Relaxed surfaces of LaRbSiO4 (Pnma)

Miller indices refer to the conventional cell with roughly a = 7.5 Å, b = 5.8 Å, c = 9.8 Å. A slab's termination, or an adsorbate's site, needn't be the most stable one. Unless it was free, the lattice is the bulk crystal's, which may come from another functional.

A (210) slab (16 La, 64 O, 16 Rb and 16 Si atoms), relaxed in r2SCAN with the first 48 atoms held:
112
Lattice="9.6741 0 0 0 13.4594 0 0 0 28.6715" pbc="T T F"
La 6.691 0.867 12.032
La 7.82 7.597 12.032
O 4.176 0.853 12.053
O 0.661 7.583 12.053
Si 5.651 4.142 12.168
Si 8.86 10.872 12.168
O 6.457 5.518 12.541
O 8.054 12.248 12.541
Rb 8.855 3.809 12.671
Rb 5.656 10.539 12.671
Rb 0.819 0.291 12.903
Rb 4.018 7.02 12.903
O 1.62 5.311 13.033
O 3.217 12.041 13.033
Si 0.814 6.687 13.406
Si 4.023 13.417 13.406
La 2.983 3.233 13.542
O 5.498 3.246 13.521
La 1.854 9.962 13.542
O 9.014 9.976 13.521
O 8.953 6.361 13.899
O 5.558 13.091 13.899
O 8.054 1.211 14.144
O 6.457 7.94 14.144
O 3.217 0.839 14.527
O 1.62 7.569 14.527
O 0.721 2.419 14.772
O 4.116 9.148 14.772
La 6.691 5.547 15.129
La 7.82 12.277 15.129
O 4.176 5.533 15.15
O 0.661 12.263 15.15
Si 8.86 2.092 15.265
Si 5.651 8.822 15.265
O 8.054 3.468 15.639
O 6.457 10.198 15.639
Rb 5.656 1.759 15.768
Rb 8.855 8.489 15.768
Rb 0.819 4.971 16
Rb 4.018 11.7 16
O 3.217 3.261 16.13
O 1.62 9.991 16.13
Si 4.023 4.638 16.503
Si 0.814 11.367 16.503
La 1.854 1.183 16.639
O 9.014 1.197 16.618
La 2.983 7.912 16.639
O 5.498 7.926 16.618
O 7.771 5.142 8.212
O 6.74 11.872 8.212
O 0.518 6.435 8.684
O 4.319 13.164 8.684
Si 8.636 6.227 9.074
Si 5.875 12.957 9.074
O 0.718 3.087 9.193
La 7.995 3.081 9.219
O 4.119 9.816 9.193
La 6.516 9.811 9.219
O 6.684 0.916 9.281
Rb 5.345 5.971 9.269
O 7.827 7.645 9.281
Rb 9.166 12.701 9.269
Rb 3.968 2.31 9.47
Rb 0.869 9.04 9.47
O 1.725 0.637 10.088
O 3.112 7.366 10.088
Si 0.93 2.015 10.419
Si 3.907 8.745 10.419
La 1.603 5.483 10.521
La 3.234 12.213 10.521
O 8.774 5.521 10.585
O 5.738 12.251 10.585
O 9.043 1.645 10.856
O 5.468 8.375 10.856
O 6.481 3.251 11.05
O 8.03 9.98 11.05
O 1.663 2.878 11.586
O 4.152 4.448 11.584
O 3.174 9.608 11.586
O 0.685 11.177 11.584
O 5.522 4.332 17.088
O 8.011 5.901 17.085
O 8.989 11.062 17.088
O 6.5 12.631 17.085
O 3.193 5.529 17.621
O 1.644 12.259 17.621
O 4.206 0.404 17.815
O 0.631 7.134 17.815
O 0.901 3.259 18.086
O 3.937 9.988 18.086
La 8.071 3.297 18.151
La 6.44 10.026 18.151
Si 5.767 0.034 18.252
Si 8.744 6.764 18.252
O 6.562 1.413 18.583
O 7.949 8.143 18.583
Rb 5.706 6.469 19.202
Rb 8.805 13.199 19.202
O 1.847 1.134 19.39
Rb 4.329 2.809 19.403
O 2.99 7.864 19.39
Rb 0.508 9.538 19.403
La 1.679 5.699 19.452
O 8.956 5.693 19.478
La 3.158 12.428 19.452
O 5.555 12.423 19.478
Si 1.038 2.553 19.598
Si 3.799 9.282 19.598
O 9.156 2.345 19.988
O 5.355 9.075 19.988
O 1.903 3.637 20.46
O 2.934 10.367 20.46

A (101) slab (8 La, 32 O, 8 Rb and 8 Si atoms), relaxed in r2SCAN with the first 24 atoms held:
56
Lattice="5.612 0 0 0 12.197 0 0 0 27.1265" pbc="T T F"
O 2.855 8.674 11.311
O 5.563 8.674 11.311
Si 4.209 7.762 11.447
La 1.403 10.713 11.728
La 4.209 4.642 11.765
O 4.209 1.949 11.973
Rb 1.403 2.262 12.217
Si 4.209 0.372 12.438
O 4.209 6.905 12.851
Rb 1.403 7.06 13.215
O 2.855 0.006 13.285
O 5.563 0.006 13.285
O 0.049 4.518 13.842
O 2.757 4.518 13.842
Rb 4.209 9.661 13.911
O 1.403 9.816 14.276
Si 1.403 4.152 14.688
Rb 4.209 2.262 14.909
O 1.403 2.574 15.154
La 4.209 6.008 15.398
La 1.403 12.079 15.362
Si 1.403 8.959 15.68
O 0.049 8.047 15.815
O 2.757 8.047 15.815
Rb 4.209 5.011 7.833
O 0.035 0.15 8.147
O 2.771 0.15 8.147
O 1.403 5.589 8.473
Rb 4.209 10.077 8.502
Si 1.403 11.873 8.852
O 1.403 10.209 9.166
La 4.209 1.371 9.508
La 1.403 7.602 9.728
Si 1.403 4.531 9.75
O 0.031 3.658 9.86
O 2.775 3.658 9.86
O 4.209 6.743 10.161
O 1.403 0.355 10.363
O 1.403 5.587 11.035
O 4.209 11.65 11.086
O 1.403 5.071 16.041
O 4.209 11.134 16.091
O 4.209 4.169 16.763
O 1.403 9.978 16.966
O 2.837 0.866 17.267
O 5.581 0.866 17.267
La 4.209 9.119 17.398
Si 4.209 12.19 17.376
La 1.403 3.153 17.618
O 4.209 6.512 17.96
Si 4.209 4.848 18.274
Rb 1.403 6.644 18.625
O 4.209 11.132 18.653
O 2.841 4.374 18.979
O 5.577 4.374 18.979
Rb 1.403 11.71 19.293

A (001) slab (8 La, 32 O, 8 Rb and 8 Si atoms), relaxed in r2SCAN with the first 28 atoms held:
56
Lattice="5.612 0 0 0 7.4282 0 0 0 34.1188" pbc="T T F"
La 1.403 3.691 12.787
O 2.855 5.833 13.021
O 5.563 5.833 13.021
Rb 4.209 1.068 13.821
Si 4.209 5.385 13.827
O 1.403 1.452 13.92
O 4.209 3.763 13.98
O 1.403 3.666 15.301
O 4.209 5.976 15.362
Si 1.403 2.043 15.455
Rb 1.403 6.361 15.46
O 0.049 1.595 16.261
O 2.757 1.595 16.261
La 4.209 3.737 16.495
La 4.209 0.023 17.624
O 0.049 5.309 17.858
O 2.757 5.309 17.858
Rb 1.403 2.646 18.659
Si 1.403 5.757 18.664
O 4.209 2.262 18.757
O 1.403 7.38 18.817
O 4.209 0.048 20.139
O 1.403 5.166 20.199
Si 4.209 1.671 20.292
Rb 4.209 4.782 20.297
O 2.855 2.119 21.098
O 5.563 2.119 21.098
La 1.403 7.405 21.332
O 0.062 5.557 8.162
O 2.744 5.557 8.162
La 4.209 7.28 8.247
Rb 1.403 2.855 8.717
Si 1.403 5.961 8.966
O 4.209 2.071 9.074
O 1.403 0.159 9.188
Rb 4.209 4.701 10.535
O 1.403 5.292 10.473
O 4.209 0.013 10.639
Si 4.209 1.659 10.654
O 2.856 2.164 11.421
O 5.562 2.164 11.421
La 1.403 0.009 11.698
La 1.403 3.724 22.42
O 2.856 5.878 22.698
O 5.562 5.878 22.698
O 4.209 3.727 23.48
Si 4.209 5.373 23.465
Rb 4.209 0.987 23.583
O 1.403 1.578 23.646
O 1.403 3.873 24.93
O 4.209 5.786 25.044
Si 1.403 2.247 25.152
Rb 1.403 6.569 25.402
La 4.209 3.566 25.872
O 0.062 1.843 25.957
O 2.744 1.843 25.957

A (111) slab (12 La, 48 O, 12 Rb and 12 Si atoms), relaxed in r2SCAN with the first 34 atoms held:
84
Lattice="9.3098 0 0 3.3829 10.6602 0 0 0 28.2661" pbc="T T F"
O 5.103 2.831 11.873
La 2.519 3.099 11.851
Rb 8.044 1.884 12.014
Rb 8.032 10.657 12.189
O 10.972 9.71 12.329
La 4.247 9.442 12.351
O 9.699 4.247 12.616
O 7.231 5.189 12.866
Rb 10.995 6.814 12.877
O 0.884 1.057 13.421
O 3.696 4.779 13.609
Si 8.525 4.638 13.689
O 4.626 7.32 13.69
La 7.211 7.477 13.908
Si 10.514 9.874 13.893
O 3.352 1.858 13.977
O 6.034 9.903 14.052
O 6.659 0.757 14.214
O 9.34 8.803 14.289
Si 2.179 0.786 14.373
La 5.482 3.183 14.358
O 8.067 3.34 14.576
Si 4.168 6.022 14.577
O 8.997 5.882 14.657
O 11.808 9.603 14.845
Rb 1.698 3.846 15.389
O 5.462 5.472 15.4
O 2.994 6.413 15.65
O 1.72 0.95 15.937
La 8.446 1.218 15.915
Rb 4.661 0.003 16.077
Rb 4.649 8.776 16.252
La 10.174 7.561 16.415
O 7.589 7.829 16.393
Rb 2.262 3.868 7.783
O 1.697 0.872 8.236
O 3.349 6.21 8.386
Rb 4.989 8.232 8.397
La 3.922 0.654 8.817
O 10.186 7.015 9.217
O 4.285 2.854 9.405
Si 2.385 6.493 9.614
O 7.959 9.225 9.585
Si 1.069 1.09 9.738
O 7.178 6.655 9.669
O 6.01 1.054 10.009
O 6.898 3.632 10.046
O 10.018 2.645 10.065
La 10.476 9.262 10.107
O 12.663 10.626 10.155
Si 5.652 2.658 10.314
La 8.75 5.081 10.419
O 2.12 5.153 10.549
Si 7.479 7.963 10.549
O 2.971 7.755 10.55
O 2.429 0.814 10.706
Rb 5.041 5.689 11.095
O 6.187 8.406 11.446
O 8.68 7.665 11.616
O 4.013 2.995 16.651
O 6.506 2.254 16.82
Rb 7.651 4.971 17.171
O 10.264 9.846 17.56
Si 5.214 2.697 17.717
O 9.722 2.905 17.716
O 10.573 5.507 17.717
La 3.943 5.579 17.847
Si 7.041 8.002 17.952
O 0.03 0.034 18.111
La 2.217 1.398 18.16
O 5.795 7.028 18.22
O 2.675 8.015 18.201
O 6.682 9.606 18.257
Si 11.624 9.57 18.528
O 5.515 4.005 18.597
O 4.734 1.435 18.681
Si 10.308 4.167 18.652
O 8.407 7.806 18.861
O 2.506 3.645 19.049
La 8.77 10.006 19.449
Rb 7.704 2.428 19.869
O 9.344 4.451 19.881
O 10.996 9.788 20.03
Rb 10.431 6.793 20.483
